Relaxed point defects in MgZnSnO4 (P4322)

Each is one defect in a periodic cell, named by the atoms that it adds and removes. Nearby atoms may have rearranged, and its site needn't be the most stable one. Unless it was free, the lattice is the bulk crystal's, which may come from another functional.

Sn in place of one Zn atom (Mg16O64Sn17Zn15, charge +2), loosely relaxed in r2SCAN:
112
Lattice="6.0982 6.0982 -8.6218 6.0982 -6.0982 -8.6218 -6.0982 6.0982 -8.6218" pbc="T T T"
O 6.173 4.57 -23.628
Zn 4.542 7.622 -22.643
O 7.64 3.206 -21.638
Mg 6.064 4.633 -21.568
O 4.556 3.196 -21.476
O 4.58 6.031 -21.466
O 3.2 4.554 -19.481
O 6.03 4.581 -19.489
Sn 4.681 3.048 -19.397
Mg 4.632 6.065 -19.387
O 3.207 1.548 -19.323
O 6.037 1.538 -19.322
O 9.304 1.548 -19.323
O 3.205 7.64 -19.315
Zn 7.622 4.543 -18.309
Zn 1.536 4.576 -18.338
O 4.569 0.069 -17.33
O 10.662 0.069 -17.327
Sn 3.057 1.419 -17.255
O 4.556 2.904 -17.32
O 4.57 6.175 -17.33
O 1.536 0.079 -17.165
O 7.633 0.075 -17.161
Mg 6.103 1.416 -17.244
Sn 9.149 1.423 -17.244
O 1.544 2.899 -17.196
O 7.645 2.901 -17.163
O 1.534 6.16 -17.156
Sn 3.044 7.51 -17.229
O 1.544 8.996 -17.174
Zn 4.585 4.567 -16.175
O 6.176 1.535 -15.173
O 8.998 1.547 -15.169
O 2.887 1.551 -15.157
Sn 1.42 3.064 -15.157
O 0.065 7.63 -15.175
O 2.901 7.643 -15.156
Mg 1.413 -0.011 -15.141
Mg 7.515 0.004 -15.09
O 0.087 1.537 -15.14
Sn 7.52 3.051 -15.088
Mg 1.405 6.103 -15.081
Sn 1.412 9.143 -15.102
O 2.892 -1.532 -15.005
O 6.166 -1.529 -15.004
O 9 -1.544 -15.011
O 2.893 4.54 -14.99
O 0.074 4.557 -14.992
O 6.167 4.565 -15.004
Zn 4.595 1.522 -14.037
Zn -1.519 7.625 -13.99
O 7.644 -2.893 -13.006
Sn 3.092 -1.501 -12.952
O 1.527 -0.068 -12.996
O 7.638 -0.065 -13.015
O 1.528 3.152 -12.989
O 7.644 3.203 -13.007
O 1.533 6.002 -13.003
O 4.589 -2.92 -12.851
Mg 6.113 -1.403 -12.928
Sn 9.147 -1.421 -12.935
O 4.523 -0.068 -12.852
Mg -0.026 4.703 -12.933
Sn 3.086 4.718 -12.938
Mg 6.118 4.698 -12.936
O -1.542 3.189 -12.834
O 4.524 3.184 -12.843
O -1.531 6.026 -12.845
O 4.591 6.041 -12.843
Sn 1.529 1.53 -11.852
Zn 7.62 1.528 -11.871
Zn 1.537 7.621 -11.845
O 3.189 -1.542 -10.877
O 6.029 -1.529 -10.862
O -0.071 4.523 -10.858
O 3.184 4.523 -10.867
O -2.923 4.589 -10.855
O 6.04 4.591 -10.863
Sn 4.694 -3.052 -10.764
Mg 4.702 -0.026 -10.778
Sn -1.501 3.092 -10.759
Sn 4.718 3.086 -10.771
Mg -1.405 6.113 -10.781
Mg 4.697 6.118 -10.772
O 6.038 -4.562 -10.691
O -0.067 1.528 -10.712
O 3.149 1.528 -10.718
O 6.001 1.532 -10.708
Zn -4.574 4.585 -9.688
Zn 1.519 4.59 -9.672
O 4.562 -3.194 -8.691
O 4.554 0.074 -8.72
O -1.532 2.89 -8.706
O 4.54 2.891 -8.719
Mg 6.096 -4.693 -8.628
O 1.536 0.084 -8.566
Mg -0.01 1.411 -8.568
Mg 6.103 1.4 -8.63
O 1.549 2.888 -8.55
Sn 3.06 1.42 -8.55
Zn 4.563 -1.529 -7.544
Zn -1.514 4.583 -7.549
Zn 4.559 4.583 -7.541
Mg 1.406 -0.001 -6.458
O 0.078 1.536 -6.542
O 2.9 1.544 -6.511
Sn 1.417 3.056 -6.453
O 2.901 -1.537 -6.392
Zn -1.51 1.526 -5.389
O 1.537 -0.061 -4.397
Sn 3.044 -1.407 -4.32
Zn 1.535 1.531 -3.233

Sn in place of one Zn atom (Mg16O64Sn17Zn15, charge +1, atomic moments summing to 0.8 μB), loosely relaxed in r2SCAN:
112
Lattice="6.0982 6.0982 -8.6218 6.0982 -6.0982 -8.6218 -6.0982 6.0982 -8.6218" pbc="T T T"
O 6.167 4.56 -23.637
Zn 4.552 7.623 -22.639
O 7.642 3.185 -21.642
Mg 6.068 4.631 -21.572
O 4.553 3.192 -21.475
O 4.572 6.025 -21.468
O 3.195 4.55 -19.481
O 6.026 4.575 -19.486
Sn 4.681 3.047 -19.396
Mg 4.629 6.069 -19.384
O 3.203 1.546 -19.322
O 6.034 1.536 -19.319
O 9.302 1.547 -19.322
O 3.182 7.642 -19.311
Zn 1.533 4.578 -18.33
Zn 7.625 4.563 -18.314
O 4.569 0.071 -17.33
O 10.662 0.072 -17.327
O 4.557 2.902 -17.321
O 4.56 6.169 -17.32
O 1.535 0.078 -17.166
O 7.633 0.074 -17.162
Sn 3.057 1.42 -17.25
Mg 6.102 1.414 -17.244
Sn 9.148 1.424 -17.246
O 1.544 2.901 -17.192
O 7.644 2.904 -17.166
O 1.533 6.161 -17.156
Mg 0.009 7.502 -17.246
Sn 3.042 7.511 -17.23
O 1.542 8.998 -17.172
Zn 4.58 4.567 -16.172
O 0.082 1.54 -15.156
O 6.171 1.535 -15.17
O 8.997 1.546 -15.17
O 2.891 1.553 -15.165
O 0.065 7.629 -15.171
O 2.9 7.641 -15.158
Mg 1.41 -0.014 -15.133
Mg 7.511 0.002 -15.091
Sn 1.42 3.073 -15.145
Sn 7.518 3.051 -15.088
Mg 1.407 6.105 -15.084
Sn 1.412 9.141 -15.101
O 2.899 -1.55 -15.019
O 6.167 -1.531 -15.005
O 8.998 -1.544 -15.012
O 0.067 4.571 -15.007
O 2.904 4.561 -15.012
O 6.169 4.566 -15.006
Zn 4.582 1.526 -14.017
Zn -1.519 7.623 -13.995
O 1.523 -0.134 -13.051
O 7.644 -2.898 -13.008
Sn 3.082 -1.489 -12.955
O 7.635 -0.069 -13.018
O 1.528 3.236 -13.042
O 7.642 3.2 -13.01
O 1.536 6.025 -13.011
O 4.582 -2.92 -12.853
Mg 6.109 -1.408 -12.931
Sn 9.146 -1.422 -12.937
O 4.539 -0.077 -12.852
Mg -0.018 4.709 -12.937
Sn 3.075 4.711 -12.944
Mg 6.112 4.693 -12.935
O -1.549 3.193 -12.839
O 4.542 3.194 -12.844
O -1.535 6.028 -12.845
O 4.586 6.04 -12.846
Sn 1.528 1.527 -11.851
Zn 7.621 1.525 -11.868
Zn 1.535 7.621 -11.848
O 3.196 -1.548 -10.873
O 6.033 -1.534 -10.862
O -0.078 4.538 -10.856
O 3.194 4.54 -10.864
O -2.922 4.583 -10.855
O 6.04 4.588 -10.861
Sn 4.69 -3.052 -10.767
Mg 4.711 -0.018 -10.772
Sn -1.491 3.082 -10.756
Sn 4.715 3.075 -10.764
Mg -1.407 6.109 -10.779
Mg 4.692 6.112 -10.774
O 6.035 -4.563 -10.693
O -0.137 1.524 -10.66
O 3.24 1.529 -10.665
O 6.028 1.534 -10.698
Zn -4.574 4.581 -9.687
Zn 1.524 4.58 -9.686
O 4.56 -3.196 -8.694
O 4.572 0.067 -8.702
O -1.551 2.899 -8.691
O 4.564 2.903 -8.695
Mg 6.096 -4.69 -8.627
O 1.542 0.084 -8.55
Mg -0.014 1.409 -8.576
Sn 3.075 1.421 -8.562
O 1.552 2.891 -8.543
Zn 4.564 -1.53 -7.544
Zn -1.519 4.58 -7.55
Zn 4.562 4.581 -7.545
Mg 1.409 -0.001 -6.459
O 0.076 1.535 -6.541
O 2.902 1.544 -6.515
Sn 1.418 3.056 -6.458
O 2.899 -1.54 -6.392
Zn -1.519 1.525 -5.391
O 1.536 -0.065 -4.396
Sn 3.045 -1.412 -4.32
Zn 1.533 1.528 -3.234
